Relaxed structures from a DFT study of an O vacancy near the interface of SiO2 on the polar faces of 4H-SiC

They can include metastable forms and reference structures, such as a clean host or a free molecule. Learned potentials proposed many of the starting structures, and made any amorphous part.

A reaction's end (C91H9O62Si120, charge +1), relaxed in HSE06:
282
Lattice="11.0972 0 0 -0.4268 11.089 0 -0.8096 0.6209 25.9901" pbc="T T T"
C 4.058 4.634 0.512
C 3.167 7.627 0.637
C 7.963 1.048 0.744
C 4.936 1.634 0.658
C 0.968 5.302 0.733
C 6.154 6.864 0.713
C 8.272 9.034 0.711
C 10.85 0.116 0.778
C 1.887 2.383 0.774
C 10.013 3.053 0.802
C 7.032 3.892 0.79
C 9.183 6.07 0.817
C 0.182 8.292 0.817
C 5.306 9.819 0.792
C 2.317 10.563 0.772
Si 3.628 2.898 1.242
Si 2.751 5.853 1.178
Si 5.735 5.13 1.301
Si 4.875 8.087 1.34
Si 7.034 10.329 1.282
Si 1.459 0.663 1.392
Si 6.597 2.177 1.361
Si 0.607 3.58 1.396
Si 8.737 4.321 1.401
Si -0.226 6.586 1.446
Si 7.852 7.324 1.357
Si 1.895 8.821 1.353
Si 9.981 9.502 1.385
Si 4.035 11.044 1.371
Si 9.633 1.367 1.509
C 2.752 5.844 3.132
C 6.595 2.153 3.248
C 3.622 2.899 3.171
C 5.728 5.113 3.203
C 7.876 7.321 3.241
C 4.878 8.074 3.225
C 1.906 8.807 3.242
C 7.035 10.315 3.201
C 1.47 0.669 3.272
C 9.603 1.39 3.344
C 0.62 3.61 3.274
C 8.736 4.359 3.273
C -0.22 6.573 3.3
C 10 9.523 3.268
C 4.036 11.038 3.251
Si 5.311 3.389 3.847
Si 2.343 4.127 3.825
Si 4.449 6.343 3.826
Si 6.592 8.574 3.838
Si 6.172 0.43 3.866
Si 3.186 1.181 3.861
Si 0.212 1.897 3.927
Si 8.299 2.635 3.895
Si 10.446 4.845 3.897
Si 7.438 5.597 3.857
Si 1.499 7.073 3.855
Si 9.582 7.806 3.892
Si 3.608 9.309 3.869
Si 0.619 10.027 3.885
Si 8.727 10.752 3.904
C 5.315 3.383 5.75
C 2.347 4.127 5.738
C 4.456 6.345 5.733
C 6.592 8.568 5.74
C 6.172 0.419 5.761
C 3.187 1.175 5.766
C 0.204 1.898 5.802
C 8.299 2.634 5.778
C 10.445 4.851 5.777
C 7.444 5.598 5.751
C 1.497 7.075 5.753
C 9.587 7.809 5.776
C 3.61 9.306 5.766
C 0.624 10.031 5.781
C 8.726 10.756 5.786
Si 1.485 0.669 6.404
Si 9.582 1.397 6.385
Si 6.588 2.14 6.376
Si 3.616 2.895 6.386
Si 0.644 3.631 6.38
Si 8.73 4.363 6.372
Si 5.732 5.113 6.359
Si 2.766 5.846 6.381
Si -0.213 6.581 6.37
Si 7.867 7.33 6.361
Si 4.887 8.069 6.369
Si 1.91 8.8 6.389
Si 10.013 9.533 6.399
Si 7.017 10.279 6.395
Si 4.039 11.028 6.389
C 5.73 5.115 8.247
C -0.208 6.586 8.249
C 7.865 7.337 8.242
C 1.485 0.673 8.298
C 9.581 1.394 8.261
C 6.585 2.13 8.265
C 3.618 2.889 8.289
C 0.65 3.631 8.261
C 8.735 4.361 8.255
C 2.764 5.845 8.283
C 4.89 8.067 8.269
C 1.912 8.801 8.285
C 10.015 9.539 8.288
C 7.018 10.283 8.293
C 4.039 11.024 8.293
Si 10.045 3.11 8.846
Si 6.996 3.862 8.833
Si 9.167 6.119 8.822
Si 7.88 0.922 8.91
Si 4.886 1.656 8.935
Si 1.914 2.405 8.922
Si 4.038 4.612 8.915
Si 1.057 5.35 8.907
Si 6.168 6.834 8.886
Si 3.192 7.569 8.914
Si 0.203 8.304 8.9
Si 8.301 9.049 8.9
Si 5.312 9.786 8.917
Si 2.337 10.526 8.914
Si -0.659 11.27 8.906
C 10.058 3.097 10.709
C 6.988 3.853 10.69
C 9.167 6.125 10.674
C 7.884 0.927 10.831
C 1.913 2.413 10.831
C 4.043 4.612 10.825
C 1.056 5.346 10.819
C 6.17 6.833 10.787
C 3.198 7.571 10.823
C 0.2 8.3 10.793
C 8.302 9.048 10.804
C 5.314 9.787 10.832
C 2.335 10.528 10.814
C -0.662 11.278 10.802
C 4.886 1.654 10.876
Si 8.74 4.358 11.089
Si 1.477 0.682 11.407
Si 6.613 2.172 11.432
Si 5.773 5.097 11.387
Si 2.767 5.846 11.449
Si -0.253 6.564 11.392
Si 7.886 7.299 11.385
Si 1.903 8.799 11.418
Si 10.022 9.547 11.393
Si 7.028 10.281 11.419
Si 9.598 1.431 11.45
Si 3.602 2.908 11.497
Si 0.608 3.626 11.451
Si 4.904 8.058 11.461
Si 4.028 11.002 11.466
C 8.743 4.34 12.815
C 1.485 0.68 13.267
C 5.823 5.082 13.27
C -0.282 6.535 13.293
C 7.906 7.269 13.283
C 1.885 8.8 13.295
C 10.023 9.561 13.265
C 7.033 10.277 13.343
C 9.592 1.457 13.433
C 6.63 2.188 13.412
C 0.567 3.629 13.404
C 2.786 5.861 13.355
C 4.923 8.054 13.407
C 4.029 10.982 13.445
C 3.585 2.926 13.464
Si 6.187 0.435 13.814
Si 10.202 4.798 13.84
Si 7.644 5.437 13.793
Si 9.602 7.816 13.843
Si 8.382 2.891 13.883
Si 4.553 6.295 13.919
Si 1.423 7.072 13.892
Si 0.625 10.049 13.885
Si 8.754 10.783 13.933
Si 3.154 1.163 13.97
Si 0.236 1.88 13.993
Si 5.339 3.43 13.968
Si 2.243 4.202 14.038
Si 6.666 8.507 13.963
Si 3.556 9.195 14.045
C 8.731 4.413 15.135
H 1.26 7.147 15.337
O 4.786 6.16 15.546
O 9.542 7.949 15.473
O 0.674 10.217 15.528
H 6.045 0.544 15.622
O 2.968 1.02 15.6
O 5.505 3.625 15.599
O 6.993 8.571 15.59
O 8.724 10.521 15.561
O 0.445 1.664 15.652
O 1.98 4.479 15.651
O 3.336 8.941 15.663
Si 8.495 9.005 16.125
Si 1.534 0.542 16.224
H 8.717 4.456 16.219
Si 5.168 4.918 16.523
H 10.42 1.804 17.073
Si 2.376 5.127 17.09
O 2.41 6.741 17.074
Si 3.047 8.229 17.114
Si 6.201 0.768 17.179
O 7.467 1.735 17.264
O 3.859 4.571 17.399
O 4.875 1.488 17.721
O 6.251 5.288 17.652
O 8.757 8.957 17.689
O 5.993 10.361 17.709
O 4.499 8.143 17.807
O 1.226 11.49 17.821
O 10.02 1.56 17.917
O 2.058 9.09 18.055
O 1.479 4.585 18.317
Si 8.611 2.152 18.365
O 8.671 3.771 18.489
Si 5.554 9.047 18.599
O 8.93 6.473 18.682
Si 8.39 7.983 18.922
Si 1.463 10.31 18.939
O 6.776 8.083 18.998
Si 4.521 2.241 19.141
Si 5.861 5.051 19.249
O 2.964 2.612 19.255
O 5.466 3.494 19.397
Si 8.677 5.07 19.468
Si 1.856 3.714 19.646
O 8.157 1.431 19.738
H 4.809 5.943 19.726
O 0.054 10.015 19.652
O 4.893 9.611 19.935
O 7.207 5.235 20.123
O 2.509 10.642 20.149
O 0.509 2.996 20.177
O 4.941 1.171 20.256
O 9.039 8.579 20.255
O 9.776 4.843 20.616
Si 4.053 10.773 20.656
Si 10.079 9.678 20.816
O 2.416 4.653 20.866
Si 8.653 1.153 21.256
Si -0.532 3.592 21.281
O 9.226 10.968 21.288
O 9.511 2.457 21.7
O 1.048 6.691 21.765
O -0.247 9.007 22.067
O 7.327 0.933 22.173
Si 1.643 5.238 22.177
O 4.518 10.677 22.198
O 0.396 4.209 22.473
Si 0.194 7.631 22.769
Si 5.618 11.524 23.058
O 9.973 6.789 23.224
O 2.527 5.476 23.508
O 5.213 1.561 23.829
O 1.15 7.923 24.045
O 8.832 4.463 24.127
O 4.132 3.701 24.243
O 9.749 2.033 24.329
O 5.067 6 24.321
O 3.934 8.194 24.285
O 6.673 8.249 24.303
O 2.378 10.123 24.349
O 6.169 10.652 24.283
O 2.625 1.589 24.384
O 8.711 10.38 24.356
O -0.002 11.257 24.351
Si 9.589 5.878 24.496
Si 3.678 5.172 24.615
Si 4.081 2.204 24.762
Si 5.314 7.519 24.836
Si 2.439 8.57 24.778
Si 7.314 9.676 24.846
Si 1.497 11.329 24.92
Si 9.63 11.633 24.905
Si 8.794 3.123 25.069
O -0.099 5.671 25.313
O 7.443 2.145 25.358
O 8.553 6.765 25.376
H 0.995 3.011 25.67
H 6.253 4.5 25.686
H -0.647 8.867 25.713
H 4.467 10.451 25.69

A reaction's end (C91H9O62Si120, charge +1), relaxed in HSE06:
282
Lattice="11.0972 0 0 -0.4268 11.089 0 -0.8096 0.6209 25.9901" pbc="T T T"
C 4.054 4.634 0.513
C 3.162 7.628 0.637
C 4.935 1.634 0.668
C 0.967 5.302 0.741
C 6.148 6.865 0.718
C 8.262 9.044 0.701
C 10.847 0.122 0.78
C 7.96 1.05 0.755
C 1.885 2.384 0.783
C 10.011 3.055 0.809
C 7.029 3.894 0.798
C 9.183 6.075 0.815
C 0.178 8.296 0.821
C 5.305 9.822 0.794
C 2.316 10.565 0.776
Si 2.748 5.854 1.185
Si 3.626 2.899 1.25
Si 5.73 5.132 1.308
Si 4.871 8.09 1.344
Si 7.03 10.332 1.292
Si 1.456 0.665 1.399
Si 6.595 2.18 1.373
Si 0.604 3.582 1.407
Si 8.735 4.326 1.406
Si 7.849 7.329 1.353
Si 1.891 8.823 1.358
Si 9.974 9.507 1.385
Si 4.032 11.046 1.379
Si 9.63 1.37 1.519
Si -0.229 6.589 1.452
C 2.749 5.848 3.141
C 3.62 2.902 3.18
C 5.724 5.116 3.211
C 7.873 7.326 3.242
C 4.874 8.078 3.231
C 1.903 8.81 3.248
C 7.031 10.318 3.21
C 1.466 0.672 3.28
C 6.593 2.157 3.258
C 0.617 3.613 3.285
C 8.733 4.364 3.28
C -0.223 6.577 3.306
C 9.995 9.528 3.271
C 4.033 11.04 3.26
C 9.6 1.394 3.354
Si 2.341 4.13 3.836
Si 4.446 6.347 3.836
Si 6.589 8.577 3.847
Si 6.169 0.434 3.878
Si 3.183 1.183 3.871
Si 0.209 1.9 3.938
Si 8.296 2.64 3.906
Si 5.308 3.393 3.859
Si 10.443 4.85 3.907
Si 7.435 5.602 3.865
Si 1.496 7.077 3.864
Si 9.578 7.81 3.898
Si 3.604 9.312 3.88
Si 0.615 10.03 3.892
Si 8.723 10.756 3.914
C 4.453 6.351 5.745
C 6.168 0.424 5.773
C 3.183 1.179 5.778
C 0.199 1.902 5.815
C 8.295 2.639 5.79
C 5.312 3.387 5.763
C 2.344 4.131 5.75
C 10.441 4.855 5.788
C 7.44 5.604 5.761
C 1.493 7.08 5.763
C 9.582 7.814 5.784
C 6.588 8.573 5.751
C 3.607 9.311 5.777
C 0.619 10.035 5.791
C 8.721 10.761 5.797
Si 1.481 0.673 6.417
Si 9.576 1.401 6.401
Si 6.584 2.144 6.394
Si 3.613 2.898 6.4
Si 0.639 3.635 6.391
Si 8.725 4.369 6.386
Si 5.729 5.119 6.373
Si 2.763 5.851 6.393
Si -0.218 6.586 6.38
Si 7.862 7.336 6.374
Si 4.884 8.075 6.384
Si 1.907 8.806 6.401
Si 10.007 9.538 6.412
Si 7.013 10.285 6.411
Si 4.036 11.033 6.405
C 1.481 0.677 8.313
C 9.574 1.399 8.278
C 6.58 2.135 8.284
C 3.615 2.893 8.307
C 0.644 3.636 8.273
C 8.728 4.366 8.27
C 5.727 5.12 8.263
C 2.761 5.851 8.295
C -0.213 6.592 8.26
C 7.86 7.344 8.257
C 4.888 8.076 8.287
C 1.908 8.809 8.298
C 10.008 9.545 8.301
C 7.012 10.291 8.31
C 4.037 11.031 8.309
Si 9.161 6.125 8.835
Si 7.872 0.928 8.938
Si 1.909 2.41 8.934
Si 10.039 3.115 8.861
Si 6.99 3.864 8.856
Si 4.034 4.617 8.928
Si 1.053 5.356 8.915
Si 6.163 6.84 8.902
Si 3.189 7.576 8.926
Si 0.198 8.312 8.909
Si 8.293 9.059 8.922
Si 5.309 9.797 8.943
Si 2.337 10.534 8.936
Si -0.664 11.276 8.921
Si 4.885 1.659 8.96
C 10.051 3.104 10.726
C 6.98 3.851 10.717
C 9.159 6.13 10.686
C 1.907 2.419 10.845
C 4.039 4.618 10.843
C 1.052 5.352 10.826
C 6.164 6.837 10.809
C 3.194 7.579 10.835
C 0.194 8.308 10.801
C 8.288 9.061 10.826
C 2.34 10.539 10.836
C -0.668 11.286 10.815
C 7.876 0.934 10.863
C 4.884 1.659 10.907
C 5.311 9.799 10.858
Si 8.732 4.364 11.106
Si 1.473 0.685 11.418
Si 5.771 5.099 11.402
Si -0.257 6.572 11.394
Si 7.882 7.31 11.398
Si 1.898 8.811 11.425
Si 10.013 9.554 11.403
Si 9.59 1.438 11.47
Si 6.606 2.167 11.491
Si 3.597 2.909 11.502
Si 0.602 3.634 11.461
Si 2.761 5.855 11.454
Si 4.901 8.074 11.474
Si 7.013 10.297 11.484
Si 4.037 11.011 11.53
C 8.734 4.346 12.833
C 1.475 0.689 13.278
C 5.815 5.091 13.314
C -0.284 6.54 13.29
C 7.902 7.277 13.295
C 1.879 8.807 13.3
C 10.018 9.568 13.272
C 0.563 3.638 13.418
C 2.781 5.869 13.366
C 4.922 8.074 13.418
C 7.018 10.297 13.393
C 9.582 1.465 13.45
C 6.621 2.192 13.476
C 3.574 2.929 13.481
C 4.036 10.995 13.496
Si 10.198 4.809 13.847
Si 7.653 5.454 13.811
Si 9.604 7.821 13.841
Si 8.372 2.901 13.909
Si 5.323 3.427 13.922
Si 4.541 6.328 13.903
Si 1.414 7.084 13.89
Si 0.617 10.054 13.889
Si 8.741 10.783 13.948
Si 3.147 1.15 13.983
Si 0.223 1.886 14.001
Si 2.239 4.208 14.042
Si 6.674 8.531 13.984
Si 3.547 9.22 14.052
Si 6.188 0.442 14.159
C 8.735 4.433 15.152
H 1.24 7.147 15.333
O 4.798 6.227 15.54
O 9.568 7.936 15.471
O 0.67 10.222 15.534
O 2.941 1.051 15.616
O 7.02 8.553 15.615
O 8.754 10.514 15.578
O 0.425 1.671 15.66
O 5.4 3.661 15.698
O 2.02 4.461 15.668
O 3.308 8.94 15.667
Si 8.53 8.996 16.127
Si 1.511 0.55 16.228
H 8.734 4.481 16.236
H 5.192 2.848 16.315
Si 5.146 5.104 16.606
Si 6.264 0.679 16.746
O 7.558 1.596 17.116
H 10.449 1.792 17.073
Si 2.338 5.147 17.102
O 2.332 6.754 17.072
Si 3.016 8.228 17.107
O 5.029 1.727 17.316
O 3.859 4.69 17.455
O 5.822 10.367 17.58
O 6.272 5.385 17.691
O 8.82 8.949 17.688
O 4.477 8.064 17.77
O 1.209 11.497 17.824
O 10.066 1.577 17.933
O 2.06 9.1 18.063
Si 8.595 2.086 18.282
O 1.477 4.546 18.319
O 8.593 3.721 18.391
Si 5.53 9.036 18.502
O 8.92 6.432 18.625
Si 4.633 2.228 18.872
Si 8.399 7.952 18.884
O 6.786 8.104 18.895
Si 1.447 10.318 18.938
O 3.086 2.615 19.108
O 5.566 3.455 19.28
Si 5.93 5.025 19.295
Si 8.723 5.004 19.387
Si 1.947 3.652 19.609
O 8.154 1.398 19.678
O 0.047 9.996 19.651
O 5.061 1.018 19.807
H 4.873 5.868 19.84
O 4.869 9.509 19.884
O 7.293 5.179 20.139
O 2.508 10.676 20.124
O 0.648 2.871 20.164
O 9.045 8.506 20.238
O 9.896 4.737 20.447
Si 4.089 10.766 20.503
O 2.479 4.606 20.834
Si 10.064 9.628 20.8
Si 8.662 1.131 21.193
Si -0.445 3.509 21.195
O 9.181 10.904 21.255
O 9.577 2.401 21.623
O 1.075 6.655 21.737
O -0.249 8.964 22.048
O 4.529 10.842 22.047
O 7.343 0.998 22.14
Si 1.678 5.199 22.135
O 0.431 4.166 22.403
Si 0.218 7.592 22.747
Si 5.632 11.566 23.004
O 10 6.747 23.209
O 2.539 5.437 23.483
O 5.228 1.554 23.845
O 1.174 7.898 24.02
O 8.828 4.461 24.134
O 6.162 10.616 24.179
O 9.745 2.038 24.322
O 4.157 3.695 24.256
O 5.059 6.003 24.321
O 3.941 8.206 24.286
O 6.68 8.235 24.317
O 2.366 10.119 24.346
O 2.636 1.587 24.39
O 8.704 10.392 24.355
O -0.003 11.265 24.354
Si 9.6 5.868 24.499
Si 3.678 5.163 24.613
Si 4.092 2.198 24.773
Si 5.311 7.518 24.843
Si 2.439 8.566 24.774
Si 7.303 9.683 24.827
Si 1.496 11.33 24.924
Si 9.627 11.641 24.906
Si 8.793 3.121 25.075
O -0.09 5.663 25.32
O 7.448 2.135 25.367
O 8.572 6.77 25.375
H 0.992 3.015 25.679
H 6.249 4.5 25.694
H -0.65 8.869 25.717
H 4.469 10.457 25.69
